Relaxed crystal structures

PmMgIr (P21/m), relaxed in r2SCAN:
{"group": "P2_1/m", "cell": {"a": 7.306, "b": 4.142, "c": 12.682, "beta": 89.97}, "sites": [["Pm", "2e", 0.0394, 0.25, 0.1207], ["Pm", "2e", 0.1548, 0.25, 0.4165], ["Pm", "2e", 0.5438, 0.25, 0.215], ["Mg", "2e", 0.1309, 0.25, 0.7013], ["Mg", "2e", 0.4972, 0.25, 0.5843], ["Mg", "2e", 0.634, 0.25, 0.9606], ["Ir", "2e", 0.255, 0.25, 0.9151], ["Ir", "2e", 0.7462, 0.25, 0.4195], ["Ir", "2e", 0.7528, 0.25, 0.7494]]}

LiMgPt (Cmcm), relaxed in PBEsol:
{"group": "Cmcm", "cell": {"a": 2.919, "b": 14.038, "c": 4.432}, "sites": [["Li", "4c", 0, 0.2398, 0.25], ["Mg", "4c", 0, 0.5648, 0.25], ["Pt", "4c", 0, 0.8944, 0.25]]}
